Relaxed structures: Im-3m Mo(100) on Fm-3m Al(100)

4 cells of Mo(100) on 5 of Al(100), with [010] along [01-3]; the film is strained by −0.1% and −0.1% in the plane and +0.2% along its normal. The learned potential PET-MAD placed the film on the substrate, for up to three pairs of terminations. DFT then relaxed up to 6 Å on each side of the interface, with the rest of the substrate held and the rest of the film rigid, and the same atoms of each slab alone.

The interface (Al30Mo32), relaxed in r2SCAN+rVV10:
62
Lattice="2.8127 5.6254 0 -5.6254 2.8127 0 0 0 38.4" pbc="T T F"
Al -1.409 1.403 7.661
Al -4.221 4.216 7.661
Al -1.409 4.216 7.661
Al 1.404 4.216 7.661
Al -1.409 7.028 7.661
Al -2.815 2.811 9.691
Al -0.002 2.811 9.691
Al -2.815 5.624 9.691
Al -0.003 5.624 9.691
Al 2.81 5.624 9.691
Al -1.407 1.406 11.705
Al -4.219 4.219 11.705
Al -1.407 4.219 11.705
Al 1.406 4.219 11.705
Al -1.407 7.031 11.705
Al -5.604 2.823 13.7
Al -2.801 2.791 13.7
Al -2.823 5.646 13.701
Al -0.02 5.614 13.701
Al 0.001 2.812 13.819
Al -1.658 1.395 15.701
Al -4.206 3.964 15.701
Al 1.663 4.231 15.702
Al -1.416 4.472 15.702
Al -1.403 7.031 16.707
Al 0.004 2.812 17.142
Al -2.163 2.071 18.442
Al -4.88 3.458 18.442
Al -0.736 4.979 18.442
Al -3.455 6.365 18.442
Mo 0.004 2.812 19.881
Mo -2.808 4.218 20.006
Mo 1.411 5.625 20.006
Mo -1.402 7.031 19.953
Mo -2.103 2.107 21.438
Mo -4.916 3.517 21.438
Mo -0.7 4.92 21.438
Mo -3.513 6.33 21.438
Mo 0.005 2.812 23.049
Mo -2.808 4.218 23.062
Mo 1.411 5.625 23.062
Mo -1.402 7.031 23.065
Mo -2.104 2.109 24.567
Mo -4.918 3.516 24.567
Mo -0.698 4.921 24.567
Mo -3.512 6.328 24.567
Mo 0.004 2.812 26.191
Mo -2.808 4.218 26.191
Mo 1.411 5.625 26.191
Mo -1.402 7.031 26.191
Mo -2.103 2.111 27.726
Mo -4.916 3.517 27.726
Mo -0.697 4.923 27.726
Mo -3.51 6.33 27.726
Mo 0.007 2.812 29.386
Mo -2.805 4.219 29.386
Mo 1.414 5.625 29.386
Mo -1.399 7.032 29.386
Mo -2.094 2.113 30.743
Mo -4.907 3.519 30.743
Mo -0.688 4.925 30.743
Mo -3.501 6.332 30.743

The strained slab of Im-3m Mo(100) alone (Mo32), relaxed in r2SCAN+rVV10:
32
Lattice="2.8127 5.6254 0 -5.6254 2.8127 0 0 0 24" pbc="T T F"
Mo 0.227 2.89 6.618
Mo -3.026 4.15 6.619
Mo 1.192 5.557 6.618
Mo -1.18 7.11 6.618
Mo -2.093 2.117 8.053
Mo -4.925 3.517 8.053
Mo -0.706 4.923 8.054
Mo -3.499 6.337 8.053
Mo 0.007 2.817 9.676
Mo -2.806 4.223 9.675
Mo 1.413 5.63 9.676
Mo -1.4 7.036 9.675
Mo -2.105 2.113 11.206
Mo -4.915 3.52 11.206
Mo -0.695 4.926 11.206
Mo -3.511 6.332 11.206
Mo 0.006 2.817 12.811
Mo -2.807 4.223 12.811
Mo 1.412 5.63 12.811
Mo -1.4 7.036 12.811
Mo -2.102 2.116 14.346
Mo -4.915 3.522 14.346
Mo -0.696 4.928 14.346
Mo -3.508 6.335 14.346
Mo 0.009 2.817 16.007
Mo -2.804 4.224 16.007
Mo 1.415 5.63 16.007
Mo -1.397 7.037 16.007
Mo -2.093 2.118 17.364
Mo -4.905 3.524 17.364
Mo -0.686 4.93 17.364
Mo -3.499 6.337 17.364
